Relaxed structures from a DFT study of Si substituting for Ru at the coincidence interface of RuAl(110) with N-terminated TiN(111)

They can include metastable forms and reference structures, such as a clean host or a free molecule. Learned potentials proposed many of the starting structures, and made any amorphous part.

A periodic cell (Al78N84Ru77SiTi63), relaxed in r2SCAN with the first 68 atoms held:
303
Lattice="-2.9827 8.4365 0 -17.8964 -4.2182 0 0.0428 -0.6317 20.9972" pbc="T T T"
Ti -6.276 -0.769 17.341
Ti -1.321 0.802 17.264
Ti -15.205 1.019 17.34
Ti -4.257 1.421 17.283
Ti -18.213 1.636 17.342
Ti -11.225 5.445 17.327
Ti -3.301 6.458 17.33
Ti -16.229 -4.036 17.393
Ti -11.24 -2.417 17.398
Ti -17.233 -1.185 17.447
Ti -9.238 -0.168 17.371
Ti -12.188 0.432 17.402
Ti -7.21 2.055 17.411
Ti -16.2 3.789 17.416
Ti -5.223 4.242 17.444
Ti -8.235 4.855 17.353
Ti -6.272 7.06 17.384
Ti -14.247 -1.791 17.511
Ti -10.185 2.658 17.452
Ti -13.209 3.204 17.458
Ti -2.273 3.633 17.485
N -17.883 -4.485 18.329
N -19.894 1.172 18.316
N -3.921 3.05 18.325
N -17.866 3.3 18.32
N -6.909 3.782 18.322
N -18.877 -1.853 18.401
N -2.942 0.342 18.428
N -14.887 2.618 18.404
N -9.933 4.431 18.433
N -4.916 5.973 18.383
N -15.898 -2.361 18.492
N -10.828 -0.698 18.526
N -16.986 0.495 18.493
N -5.899 0.877 18.505
N -8.864 1.602 18.53
N -11.845 2.06 18.506
N -12.892 4.904 18.521
N -12.853 -2.908 18.565
N -7.933 -1.406 18.616
N -13.88 -0.031 18.613
N -7.905 6.545 18.618
Ru -12.301 -0.96 19.931
Ru -15.267 -0.964 19.99
Ru -9.402 -0.799 20.03
Ru -6.415 -0.804 19.986
Al -1.974 1.276 20.005
Ru -18.279 -0.886 20.083
Ru -3.489 -0.833 20.1
Al -13.861 1.266 20.127
Ru -9.4 3.31 20.069
Ru -12.399 3.364 20.076
Al -10.833 5.459 20.068
Al -16.813 -3.007 20.161
Al -10.811 -3.02 20.215
Al -19.839 1.221 20.199
Al -16.813 1.253 20.227
Al -10.934 1.277 20.153
Al -7.927 1.266 20.227
Al -4.974 1.277 20.187
Ru -18.278 3.332 20.22
Ru -3.528 3.348 20.229
Ru -15.349 3.351 20.187
Ru -6.46 3.392 20.171
Al -7.901 5.463 20.235
Al -4.966 5.511 20.235
Ru -3.383 7.598 20.181
Al -13.825 -3.034 20.267
Ru -18.402 -2.342 1.169
Ru -15.408 -2.349 1.221
Ru -12.384 -2.329 1.235
Ru -15.363 1.846 1.189
Ru -12.415 1.842 1.162
Ru -9.45 1.843 1.207
Ru -18.366 1.879 1.212
Ru -6.458 1.874 1.214
Ru -3.455 1.908 1.169
Al -10.922 3.974 1.206
Ru -12.387 6.12 1.185
Ru -9.461 6.104 1.15
Ru -6.475 6.106 1.243
Ru -3.473 6.095 1.211
Al -13.911 -0.252 1.254
Al -16.867 -0.241 1.259
Al -10.936 -0.237 1.269
Al -7.913 -0.231 1.272
Al -4.963 -0.22 1.263
Al -2.017 -0.226 1.258
Al -19.892 3.984 1.316
Al -16.861 3.984 1.332
Al -13.871 3.981 1.256
Al -7.976 3.981 1.27
Al -4.987 4 1.342
Al -1.924 3.999 1.271
Al -16.884 -2.329 3.34
Al -10.903 -2.34 3.343
Ru -6.439 -0.224 3.341
Ru -3.474 -0.217 3.345
Al -16.875 1.89 3.349
Al -13.907 1.88 3.344
Al -10.935 1.874 3.329
Al -7.929 1.88 3.331
Al -4.941 1.893 3.326
Al -2 1.894 3.292
Ru -12.405 3.983 3.325
Ru -9.445 3.985 3.323
Al -10.911 6.097 3.318
Al -7.964 6.098 3.32
Al -4.955 6.107 3.34
Al -13.901 -2.338 3.358
Ru -18.368 -0.215 3.365
Ru -15.391 -0.225 3.361
Ru -12.419 -0.23 3.359
Ru -9.422 -0.232 3.352
Ru -0.493 -0.211 3.364
Al -19.857 1.898 3.351
Ru -18.371 4.005 3.393
Ru -15.378 3.989 3.382
Ru -6.461 3.991 3.367
Ru -3.454 4.002 3.362
Ru -18.44 -2.312 5.385
Ru -9.408 -2.341 5.432
Al -10.907 -0.22 5.449
Al -7.897 -0.216 5.449
Ru -12.421 1.885 5.443
Ru -9.404 1.892 5.41
Al -7.939 3.999 5.445
Ru -9.424 6.106 5.434
Ru -6.458 6.112 5.429
Ru -15.366 -2.323 5.506
Ru -12.392 -2.33 5.466
Al -16.879 -0.209 5.491
Al -13.912 -0.219 5.51
Al -4.959 -0.213 5.46
Al -2.012 -0.215 5.454
Ru -18.364 1.934 5.494
Ru -15.405 1.886 5.502
Ru -6.424 1.898 5.455
Ru -3.476 1.909 5.461
Al -19.851 4.026 5.489
Al -16.864 4.015 5.546
Al -13.9 3.991 5.497
Al -10.924 3.987 5.45
Al -4.941 4.019 5.461
Al -1.988 4.038 5.472
Ru -3.461 6.135 5.454
Al -17.042 -2.295 7.343
Al -10.854 1.886 7.45
Al -10.841 -2.332 7.522
Ru -9.362 -0.226 7.524
Al -7.886 1.898 7.512
Al -2.027 1.913 7.53
Al -10.892 6.095 7.512
Al -7.957 6.109 7.515
Al -4.959 6.118 7.523
Al -13.757 -2.295 7.611
Ru -12.357 -0.207 7.596
Ru -6.405 -0.226 7.63
Ru -3.498 -0.237 7.601
Ru -0.526 -0.216 7.56
Ru -18.419 -0.141 7.596
Al -13.949 1.868 7.557
Al -4.951 1.907 7.579
Al -19.857 1.959 7.558
Al -16.908 1.955 7.606
Ru -12.399 3.968 7.604
Ru -9.399 4.006 7.566
Ru -6.426 4.034 7.576
Ru -3.469 4.047 7.627
Ru -15.364 4.032 7.714
Ru -15.416 -0.328 7.782
Ru -18.358 4.196 7.85
Si -15.781 -2.271 9.522
Al -10.777 -0.189 9.533
Ru -18.339 -2.289 9.56
Al -13.787 -0.164 9.622
Al -7.907 -0.213 9.556
Al -2.057 -0.181 9.567
Al -17.048 -0.058 9.604
Ru -12.274 1.904 9.566
Ru -9.339 1.86 9.625
Al -4.909 3.945 9.631
Al -20.058 3.968 9.569
Al -10.833 3.967 9.591
Al -7.887 3.976 9.563
Al -1.991 3.994 9.649
Ru -9.307 -2.352 9.678
Al -4.997 -0.222 9.721
Ru -15.409 1.91 9.726
Ru -6.418 1.926 9.713
Ru -3.424 1.877 9.711
Ru -12.167 -2.251 9.756
Ru -18.499 2.033 9.828
Al -13.791 3.949 9.758
Ru -9.413 6.041 9.807
Ru -6.441 6.041 9.766
Al -16.759 4.111 9.851
Ru -3.583 6.155 9.866
N -7.932 -1.333 11.158
N -1.962 5.234 11.19
N -7.909 6.614 11.188
N -15.762 -2.327 11.31
N -10.998 -0.8 11.345
N -2.944 0.312 11.264
N -3.995 3.147 11.293
N -17.838 3.353 11.332
N -6.98 3.599 11.271
N -9.936 4.326 11.29
N -12.896 4.856 11.334
N -5.025 5.9 11.276
N -2.974 8.092 11.291
N -12.981 -3.036 11.393
N -18.832 -1.641 11.381
N -16.748 0.434 11.385
N -5.912 0.777 11.354
N -14.882 2.828 11.42
N -13.882 -0.205 11.477
N -8.936 1.411 11.478
N -11.931 2.138 11.481
Ti -17.543 -2.809 12.335
Ti -10.631 0.944 12.33
Ti -13.585 1.557 12.307
Ti -2.624 2.001 12.337
Ti -5.653 2.544 12.34
Ti -19.484 2.754 12.303
Ti -9.568 -1.872 12.391
Ti -12.56 -1.286 12.448
Ti -16.514 2.144 12.386
Ti -8.633 3.144 12.379
Ti -3.649 4.77 12.392
Ti -6.603 5.366 12.426
Ti -4.609 7.626 12.41
Ti -14.532 -3.463 12.502
Ti -15.523 -0.678 12.484
Ti -4.621 -0.239 12.467
Ti -18.512 -0.048 12.472
Ti -7.609 0.345 12.45
Ti -11.587 3.774 12.5
Ti -14.538 4.382 12.522
Ti -9.562 5.969 12.456
N -1.303 0.843 13.627
N -18.194 1.651 13.642
N -2.297 3.652 13.649
N -5.28 4.227 13.639
N -3.29 6.448 13.617
N -6.279 7.033 13.641
N -16.219 -4.011 13.667
N -11.232 -2.383 13.723
N -14.214 -1.816 13.75
N -17.19 -1.202 13.684
N -6.278 -0.798 13.68
N -9.264 -0.202 13.696
N -12.232 0.405 13.724
N -15.193 1.031 13.705
N -4.285 1.441 13.654
N -7.264 2.016 13.678
N -10.244 2.614 13.706
N -13.216 3.225 13.734
N -16.194 3.823 13.743
N -8.255 4.829 13.651
N -11.235 5.46 13.678
Ti -17.855 -4.543 14.811
Ti -2.963 0.263 14.837
Ti -15.888 -2.311 14.938
Ti -18.869 -1.721 14.86
Ti -7.911 -1.327 14.9
Ti -10.868 -0.731 14.915
Ti -13.874 -0.144 14.943
Ti -16.87 0.48 14.904
Ti -5.951 0.875 14.887
Ti -19.862 1.107 14.865
Ti -8.923 1.49 14.921
Ti -11.903 2.09 14.933
Ti -14.871 2.701 14.917
Ti -3.943 3.104 14.859
Ti -17.855 3.277 14.887
Ti -6.933 3.702 14.868
Ti -9.907 4.325 14.9
Ti -12.88 4.943 14.938
Ti -4.983 5.926 14.87
Ti -7.94 6.529 14.886
Ti -12.891 -2.909 14.982
N -1.643 -0.853 16.045
N -14.534 -3.438 16.133
N -17.537 -2.854 16.063
N -9.569 -1.833 16.15
N -4.614 -0.259 16.101
N -18.538 -0.066 16.105
N -7.594 0.368 16.143
N -13.548 1.545 16.146
N -2.631 1.976 16.052
N -16.536 2.156 16.111
N -5.608 2.577 16.08
N -19.531 2.788 16.055
N -8.587 3.181 16.112
N -11.56 3.762 16.133
N -3.622 4.775 16.058
N -6.595 5.393 16.079
N -9.568 5.998 16.108
N -12.554 -1.252 16.192
N -15.546 -0.681 16.171
N -10.569 0.973 16.154
N -14.525 4.359 16.157

A periodic cell (Al78N84Ru77SiTi63), relaxed in r2SCAN with the first 68 atoms held:
303
Lattice="-2.9827 8.4365 0 -17.8964 -4.2182 0 0.0428 -0.6317 20.9972" pbc="T T T"
Ti -6.276 -0.769 17.341
Ti -1.321 0.802 17.264
Ti -15.205 1.019 17.34
Ti -4.257 1.421 17.283
Ti -18.213 1.636 17.342
Ti -11.225 5.445 17.327
Ti -3.301 6.458 17.33
Ti -16.229 -4.036 17.393
Ti -11.24 -2.417 17.398
Ti -17.233 -1.185 17.447
Ti -9.238 -0.168 17.371
Ti -12.188 0.432 17.402
Ti -7.21 2.055 17.411
Ti -16.2 3.789 17.416
Ti -5.223 4.242 17.444
Ti -8.235 4.855 17.353
Ti -6.272 7.06 17.384
Ti -14.247 -1.791 17.511
Ti -10.185 2.658 17.452
Ti -13.209 3.204 17.458
Ti -2.273 3.633 17.485
N -17.883 -4.485 18.329
N -19.894 1.172 18.316
N -3.921 3.05 18.325
N -17.866 3.3 18.32
N -6.909 3.782 18.322
N -18.877 -1.853 18.401
N -2.942 0.342 18.428
N -14.887 2.618 18.404
N -9.933 4.431 18.433
N -4.916 5.973 18.383
N -15.898 -2.361 18.492
N -10.828 -0.698 18.526
N -16.986 0.495 18.493
N -5.899 0.877 18.505
N -8.864 1.602 18.53
N -11.845 2.06 18.506
N -12.892 4.904 18.521
N -12.853 -2.908 18.565
N -7.933 -1.406 18.616
N -13.88 -0.031 18.613
N -7.905 6.545 18.618
Ru -12.301 -0.96 19.931
Ru -15.267 -0.964 19.99
Ru -9.402 -0.799 20.03
Ru -6.415 -0.804 19.986
Al -1.974 1.276 20.005
Ru -18.279 -0.886 20.083
Ru -3.489 -0.833 20.1
Al -13.861 1.266 20.127
Ru -9.4 3.31 20.069
Ru -12.399 3.364 20.076
Al -10.833 5.459 20.068
Al -16.813 -3.007 20.161
Al -10.811 -3.02 20.215
Al -19.839 1.221 20.199
Al -16.813 1.253 20.227
Al -10.934 1.277 20.153
Al -7.927 1.266 20.227
Al -4.974 1.277 20.187
Ru -18.278 3.332 20.22
Ru -3.528 3.348 20.229
Ru -15.349 3.351 20.187
Ru -6.46 3.392 20.171
Al -7.901 5.463 20.235
Al -4.966 5.511 20.235
Ru -3.383 7.598 20.181
Al -13.825 -3.034 20.267
Ru -18.407 -2.353 1.166
Ru -15.406 -2.355 1.223
Ru -12.382 -2.334 1.234
Al -16.866 -0.25 1.25
Ru -15.361 1.84 1.187
Ru -12.413 1.834 1.16
Ru -9.451 1.832 1.208
Ru -18.367 1.87 1.206
Ru -6.455 1.863 1.21
Ru -3.453 1.895 1.176
Al -10.924 3.965 1.213
Ru -12.386 6.113 1.188
Ru -9.463 6.094 1.153
Ru -6.478 6.094 1.242
Ru -3.476 6.085 1.207
Al -13.904 -0.256 1.253
Al -10.933 -0.244 1.276
Al -7.918 -0.241 1.28
Al -4.966 -0.231 1.266
Al -2.025 -0.237 1.255
Al -19.895 3.975 1.307
Al -16.855 3.977 1.327
Al -13.863 3.974 1.257
Al -7.981 3.971 1.273
Al -4.986 3.988 1.341
Al -1.93 3.988 1.263
Al -16.906 -2.349 3.329
Ru -18.374 -0.237 3.348
Ru -6.439 -0.246 3.344
Ru -3.474 -0.235 3.348
Al -19.87 1.879 3.333
Al -16.875 1.874 3.329
Al -13.892 1.865 3.336
Al -10.951 1.856 3.334
Al -7.914 1.858 3.307
Al -4.941 1.873 3.328
Al -1.986 1.874 3.319
Ru -12.404 3.967 3.337
Ru -9.448 3.966 3.333
Al -10.92 6.078 3.332
Al -7.966 6.079 3.326
Al -4.957 6.086 3.334
Al -13.886 -2.353 3.362
Al -10.902 -2.356 3.356
Ru -9.428 -0.252 3.369
Ru -15.392 -0.242 3.354
Ru -12.418 -0.245 3.363
Ru -18.375 3.987 3.374
Ru -15.37 3.979 3.376
Ru -6.46 3.973 3.365
Ru -3.452 3.978 3.361
Ru -3.485 8.205 3.35
Ru -18.404 -2.34 5.436
Ru -15.39 -2.337 5.445
Ru -18.385 1.883 5.447
Ru -9.37 1.864 5.365
Al -7.924 3.982 5.446
Ru -9.43 6.071 5.441
Ru -6.445 6.092 5.429
Ru -3.47 6.095 5.446
Ru -9.423 -2.388 5.469
Ru -12.384 -2.334 5.498
Al -7.9 -0.263 5.463
Al -16.899 -0.233 5.473
Al -13.895 -0.236 5.51
Al -10.925 -0.243 5.479
Al -4.962 -0.246 5.463
Al -1.999 -0.231 5.451
Ru -15.403 1.874 5.455
Ru -12.434 1.868 5.49
Ru -6.424 1.864 5.454
Ru -3.476 1.877 5.466
Al -19.882 3.995 5.452
Al -16.858 3.995 5.491
Al -13.892 3.969 5.523
Al -10.937 3.956 5.472
Al -4.945 3.983 5.459
Al -1.984 3.989 5.47
Al -10.748 1.853 7.33
Al -16.935 -2.338 7.476
Al -13.869 -2.309 7.529
Ru -9.382 -0.283 7.543
Al -19.883 1.897 7.54
Al -16.937 1.9 7.533
Al -7.884 1.856 7.508
Al -2.02 1.877 7.541
Al -10.905 6.04 7.524
Al -7.945 6.082 7.507
Al -4.951 6.089 7.53
Al -10.852 -2.387 7.584
Ru -6.406 -0.262 7.637
Ru -3.492 -0.266 7.6
Ru -0.527 -0.251 7.558
Ru -18.429 -0.203 7.602
Ru -15.435 -0.225 7.614
Al -14.034 1.863 7.59
Al -4.957 1.874 7.58
Ru -18.384 4.005 7.573
Ru -9.39 3.973 7.563
Ru -6.418 4.003 7.577
Ru -3.472 4.011 7.627
Ru -15.376 3.98 7.678
Ru -12.377 -0.086 7.797
Ru -12.398 3.778 7.852
Si -11.975 1.858 9.514
Al -19.94 4.03 9.523
Ru -18.41 -2.353 9.608
Ru -12.46 -2.366 9.647
Ru -15.492 -2.341 9.575
Al -10.741 -0.423 9.6
Al -16.979 -0.287 9.585
Al -13.994 -0.279 9.641
Al -7.913 -0.256 9.559
Al -2.05 -0.203 9.574
Ru -9.402 1.807 9.592
Al -7.872 3.944 9.556
Al -4.902 3.938 9.637
Al -16.969 4.022 9.638
Al -10.71 4.017 9.618
Ru -9.307 -2.43 9.713
Al -4.98 -0.228 9.725
Ru -6.423 1.895 9.718
Ru -3.441 1.851 9.709
Al -1.995 3.95 9.652
Ru -15.662 1.854 9.751
Ru -18.528 1.96 9.763
Ru -9.368 6.05 9.806
Ru -6.432 6.02 9.764
Al -13.958 3.936 9.858
Ru -3.544 6.171 9.87
N -7.936 -1.336 11.176
N -0.014 -0.324 11.237
N -1.964 5.24 11.172
N -7.898 6.611 11.196
N -2.959 0.303 11.269
N -16.745 0.503 11.309
N -12.025 2.124 11.289
N -3.999 3.144 11.288
N -17.847 3.337 11.298
N -6.98 3.596 11.267
N -9.938 4.328 11.329
N -5.019 5.9 11.271
N -18.851 -1.632 11.401
N -10.957 -0.747 11.439
N -5.914 0.774 11.364
N -14.814 2.807 11.352
N -12.907 4.858 11.363
N -12.878 -2.969 11.477
N -15.88 -2.316 11.482
N -13.853 -0.127 11.485
N -8.941 1.417 11.466
Ti -10.615 0.964 12.324
Ti -2.634 2.001 12.334
Ti -5.657 2.547 12.348
Ti -19.491 2.78 12.28
Ti -14.54 -3.418 12.406
Ti -17.543 -2.805 12.385
Ti -9.574 -1.861 12.414
Ti -15.532 -0.647 12.447
Ti -7.612 0.35 12.445
Ti -16.493 2.173 12.379
Ti -8.632 3.143 12.38
Ti -3.645 4.771 12.395
Ti -6.602 5.371 12.428
Ti -4.606 7.62 12.398
Ti -12.558 -1.25 12.476
Ti -4.62 -0.238 12.474
Ti -18.528 -0.026 12.451
Ti -13.581 1.56 12.455
Ti -11.6 3.784 12.483
Ti -14.535 4.397 12.537
Ti -9.569 5.974 12.468
N -1.318 0.844 13.64
N -18.196 1.664 13.634
N -2.297 3.661 13.646
N -5.279 4.229 13.638
N -3.29 6.454 13.606
N -6.279 7.034 13.643
N -16.224 -4.017 13.668
N -11.224 -2.378 13.746
N -14.212 -1.803 13.744
N -17.202 -1.174 13.69
N -6.282 -0.794 13.685
N -9.259 -0.189 13.707
N -12.223 0.436 13.731
N -15.211 1.043 13.705
N -4.287 1.444 13.657
N -7.266 2.02 13.679
N -10.255 2.619 13.689
N -13.206 3.227 13.733
N -16.2 3.836 13.732
N -8.254 4.831 13.652
N -11.237 5.456 13.681
Ti -17.868 -4.545 14.816
Ti -2.971 0.263 14.842
Ti -15.884 -2.308 14.932
Ti -18.884 -1.708 14.869
Ti -7.915 -1.33 14.9
Ti -10.878 -0.716 14.924
Ti -16.856 0.498 14.892
Ti -5.952 0.879 14.89
Ti -19.868 1.119 14.858
Ti -8.923 1.498 14.92
Ti -11.894 2.1 14.935
Ti -14.861 2.708 14.941
Ti -3.946 3.108 14.858
Ti -17.86 3.294 14.863
Ti -6.935 3.704 14.87
Ti -9.904 4.324 14.897
Ti -12.879 4.928 14.939
Ti -4.984 5.928 14.867
Ti -7.942 6.531 14.892
Ti -12.894 -2.91 14.98
Ti -13.885 -0.136 14.952
N -1.644 -0.853 16.047
N -14.537 -3.434 16.129
N -17.539 -2.849 16.06
N -9.571 -1.83 16.149
N -4.618 -0.258 16.104
N -18.538 -0.057 16.097
N -7.596 0.367 16.141
N -2.631 1.98 16.053
N -16.544 2.165 16.109
N -5.608 2.581 16.081
N -19.53 2.794 16.051
N -8.585 3.184 16.114
N -11.557 3.764 16.138
N -3.619 4.779 16.055
N -6.596 5.395 16.08
N -9.571 6.001 16.108
N -12.557 -1.252 16.192
N -15.551 -0.678 16.172
N -10.566 0.976 16.157
N -13.546 1.547 16.151
N -14.53 4.365 16.162

A periodic cell (Al78N84Ru77SiTi63), relaxed in r2SCAN with the first 68 atoms held:
303
Lattice="-2.9827 8.4365 0 -17.8964 -4.2182 0 0.0428 -0.6317 20.9972" pbc="T T T"
Ti -6.276 -0.769 17.341
Ti -1.321 0.802 17.264
Ti -15.205 1.019 17.34
Ti -4.257 1.421 17.283
Ti -18.213 1.636 17.342
Ti -11.225 5.445 17.327
Ti -3.301 6.458 17.33
Ti -16.229 -4.036 17.393
Ti -11.24 -2.417 17.398
Ti -17.233 -1.185 17.447
Ti -9.238 -0.168 17.371
Ti -12.188 0.432 17.402
Ti -7.21 2.055 17.411
Ti -16.2 3.789 17.416
Ti -5.223 4.242 17.444
Ti -8.235 4.855 17.353
Ti -6.272 7.06 17.384
Ti -14.247 -1.791 17.511
Ti -10.185 2.658 17.452
Ti -13.209 3.204 17.458
Ti -2.273 3.633 17.485
N -17.883 -4.485 18.329
N -19.894 1.172 18.316
N -3.921 3.05 18.325
N -17.866 3.3 18.32
N -6.909 3.782 18.322
N -18.877 -1.853 18.401
N -2.942 0.342 18.428
N -14.887 2.618 18.404
N -9.933 4.431 18.433
N -4.916 5.973 18.383
N -15.898 -2.361 18.492
N -10.828 -0.698 18.526
N -16.986 0.495 18.493
N -5.899 0.877 18.505
N -8.864 1.602 18.53
N -11.845 2.06 18.506
N -12.892 4.904 18.521
N -12.853 -2.908 18.565
N -7.933 -1.406 18.616
N -13.88 -0.031 18.613
N -7.905 6.545 18.618
Ru -12.301 -0.96 19.931
Ru -15.267 -0.964 19.99
Ru -9.402 -0.799 20.03
Ru -6.415 -0.804 19.986
Al -1.974 1.276 20.005
Ru -18.279 -0.886 20.083
Ru -3.489 -0.833 20.1
Al -13.861 1.266 20.127
Ru -9.4 3.31 20.069
Ru -12.399 3.364 20.076
Al -10.833 5.459 20.068
Al -16.813 -3.007 20.161
Al -10.811 -3.02 20.215
Al -19.839 1.221 20.199
Al -16.813 1.253 20.227
Al -10.934 1.277 20.153
Al -7.927 1.266 20.227
Al -4.974 1.277 20.187
Ru -18.278 3.332 20.22
Ru -3.528 3.348 20.229
Ru -15.349 3.351 20.187
Ru -6.46 3.392 20.171
Al -7.901 5.463 20.235
Al -4.966 5.511 20.235
Ru -3.383 7.598 20.181
Al -13.825 -3.034 20.267
Ru -18.42 -2.362 1.157
Ru -15.411 -2.363 1.218
Ru -12.383 -2.341 1.228
Al -16.874 -0.258 1.247
Ru -15.366 1.828 1.182
Ru -12.415 1.827 1.162
Ru -9.454 1.827 1.212
Ru -18.373 1.861 1.205
Ru -6.466 1.857 1.219
Ru -3.462 1.887 1.179
Al -10.927 3.957 1.214
Ru -12.39 6.102 1.19
Ru -9.468 6.089 1.155
Ru -6.484 6.085 1.244
Ru -3.483 6.076 1.208
Al -13.909 -0.265 1.255
Al -10.936 -0.251 1.272
Al -7.924 -0.247 1.283
Al -4.974 -0.238 1.271
Al -2.035 -0.247 1.255
Al -19.902 3.964 1.304
Al -16.859 3.967 1.323
Al -13.868 3.964 1.254
Al -7.986 3.964 1.277
Al -4.994 3.978 1.345
Al -1.939 3.98 1.261
Al -16.947 -2.364 3.289
Al -13.885 -2.368 3.341
Al -10.911 -2.373 3.347
Ru -18.391 -0.254 3.344
Ru -15.406 -0.257 3.348
Al -13.903 1.845 3.334
Al -10.949 1.843 3.348
Al -7.951 1.848 3.347
Al -19.88 1.86 3.334
Al -16.882 1.856 3.331
Al -4.955 1.858 3.335
Al -1.999 1.856 3.322
Ru -12.414 3.946 3.341
Ru -9.46 3.952 3.338
Al -10.926 6.064 3.328
Al -7.978 6.066 3.326
Al -4.974 6.068 3.337
Ru -3.503 8.183 3.346
Ru -12.416 -0.262 3.36
Ru -9.439 -0.263 3.373
Ru -6.458 -0.256 3.354
Ru -3.488 -0.251 3.352
Ru -18.387 3.967 3.367
Ru -15.378 3.956 3.366
Ru -6.477 3.956 3.374
Ru -3.465 3.96 3.365
Ru -18.417 -2.368 5.438
Ru -15.457 -2.378 5.362
Ru -9.428 -2.385 5.445
Ru -18.39 1.849 5.447
Ru -9.436 1.836 5.443
Al -19.913 3.947 5.441
Ru -9.442 6.055 5.443
Ru -6.47 6.065 5.436
Ru -3.489 6.06 5.443
Ru -12.394 -2.387 5.489
Al -16.921 -0.25 5.469
Al -13.913 -0.276 5.475
Al -10.942 -0.273 5.497
Al -7.927 -0.267 5.477
Al -4.976 -0.263 5.47
Al -2.015 -0.26 5.456
Ru -12.449 1.824 5.479
Ru -6.446 1.847 5.463
Ru -15.403 1.86 5.472
Ru -3.489 1.853 5.473
Al -13.904 3.948 5.515
Al -10.953 3.932 5.48
Al -7.96 3.948 5.46
Al -16.868 3.956 5.473
Al -4.962 3.957 5.467
Al -1.991 3.96 5.476
Al -14.043 -2.375 7.336
Al -16.93 -2.375 7.475
Al -19.897 1.845 7.534
Al -10.922 1.8 7.486
Al -7.908 1.842 7.523
Al -2.025 1.842 7.548
Ru -18.407 3.937 7.537
Al -10.911 6.038 7.512
Al -7.977 6.053 7.52
Al -4.967 6.06 7.53
Al -10.815 -2.388 7.563
Ru -15.435 -0.251 7.581
Ru -9.408 -0.289 7.581
Ru -6.425 -0.281 7.638
Ru -3.509 -0.294 7.609
Ru -0.539 -0.287 7.559
Ru -18.432 -0.244 7.618
Al -13.973 1.847 7.587
Al -4.971 1.849 7.585
Al -16.916 1.864 7.55
Ru -9.428 3.943 7.585
Ru -6.443 3.982 7.587
Ru -3.483 3.976 7.631
Ru -12.441 -0.394 7.746
Ru -12.437 3.919 7.659
Ru -15.406 4.098 7.856
Si -12.789 -2.49 9.549
Al -19.935 3.991 9.51
Ru -18.39 -2.399 9.61
Ru -15.399 -2.384 9.55
Al -16.939 -0.318 9.579
Al -10.827 -0.34 9.62
Al -7.914 -0.257 9.569
Al -14.017 -0.166 9.637
Al -2.061 -0.24 9.575
Ru -12.31 1.798 9.609
Ru -9.368 1.792 9.63
Al -17.1 3.836 9.62
Al -10.847 3.874 9.623
Al -7.915 3.919 9.568
Al -4.912 3.906 9.635
Ru -9.27 -2.422 9.723
Al -5.006 -0.27 9.721
Ru -3.447 1.82 9.717
Ru -6.432 1.877 9.723
Al -1.998 3.893 9.675
Ru -15.553 1.829 9.756
Ru -18.551 1.881 9.783
Ru -9.425 6.002 9.807
Ru -6.447 5.981 9.767
Al -13.814 3.829 9.854
Ru -3.563 6.129 9.856
N -7.923 -1.328 11.195
N 0.001 -0.307 11.228
N -1.982 5.232 11.189
N -7.91 6.611 11.172
N -12.767 -2.865 11.307
N -2.945 0.298 11.273
N -16.724 0.5 11.292
N -3.995 3.14 11.29
N -17.852 3.311 11.322
N -6.971 3.606 11.264
N -9.938 4.335 11.296
N -12.932 4.878 11.339
N -5.014 5.912 11.271
N -18.847 -1.623 11.386
N -5.908 0.777 11.371
N -14.86 2.855 11.386
N -15.859 -2.291 11.462
N -10.914 -0.73 11.453
N -13.811 -0.174 11.495
N -8.923 1.434 11.488
N -11.919 2.186 11.486
Ti -14.538 -3.396 12.334
Ti -13.563 1.591 12.339
Ti -2.629 2.001 12.336
Ti -5.649 2.55 12.347
Ti -19.498 2.794 12.314
Ti -17.528 -2.793 12.375
Ti -9.567 -1.842 12.398
Ti -18.528 -0.021 12.442
Ti -10.61 0.992 12.36
Ti -16.492 2.177 12.378
Ti -8.622 3.162 12.387
Ti -3.639 4.775 12.393
Ti -6.593 5.375 12.433
Ti -4.598 7.628 12.397
Ti -12.523 -1.228 12.502
Ti -15.511 -0.639 12.46
Ti -4.614 -0.236 12.467
Ti -7.601 0.358 12.451
Ti -11.584 3.802 12.529
Ti -14.521 4.418 12.521
Ti -9.558 5.978 12.462
N -16.203 -4.002 13.647
N -1.305 0.851 13.635
N -18.188 1.665 13.634
N -2.287 3.663 13.644
N -5.274 4.232 13.638
N -3.285 6.459 13.609
N -6.27 7.039 13.642
N -11.212 -2.372 13.747
N -14.196 -1.807 13.726
N -17.19 -1.167 13.684
N -6.272 -0.792 13.687
N -9.245 -0.184 13.723
N -12.214 0.444 13.744
N -15.195 1.052 13.697
N -4.279 1.444 13.655
N -7.256 2.028 13.685
N -10.234 2.641 13.72
N -13.212 3.241 13.742
N -16.199 3.862 13.704
N -8.246 4.84 13.654
N -11.228 5.478 13.691
Ti -17.858 -4.535 14.815
Ti -2.963 0.265 14.84
Ti -15.867 -2.303 14.921
Ti -18.871 -1.708 14.866
Ti -7.901 -1.322 14.911
Ti -10.856 -0.717 14.94
Ti -13.876 -0.124 14.945
Ti -16.866 0.501 14.898
Ti -5.941 0.881 14.89
Ti -19.858 1.122 14.859
Ti -8.908 1.505 14.934
Ti -11.901 2.103 14.938
Ti -14.856 2.712 14.926
Ti -3.939 3.113 14.858
Ti -17.846 3.306 14.851
Ti -6.927 3.711 14.871
Ti -9.891 4.336 14.909
Ti -4.973 5.932 14.866
Ti -7.932 6.534 14.89
Ti -12.889 -2.901 14.967
Ti -12.873 4.951 14.952
N -1.635 -0.849 16.044
N -19.523 2.799 16.048
N -14.53 -3.429 16.122
N -17.532 -2.846 16.057
N -4.612 -0.256 16.104
N -18.534 -0.056 16.098
N -7.589 0.375 16.146
N -13.545 1.552 16.15
N -2.626 1.981 16.051
N -16.539 2.17 16.103
N -5.601 2.582 16.081
N -8.579 3.188 16.119
N -11.556 3.77 16.141
N -3.615 4.78 16.056
N -6.589 5.398 16.081
N -9.561 6.004 16.114
N -9.565 -1.827 16.158
N -12.556 -1.247 16.189
N -15.545 -0.674 16.167
N -10.562 0.982 16.161
N -14.53 4.368 16.155
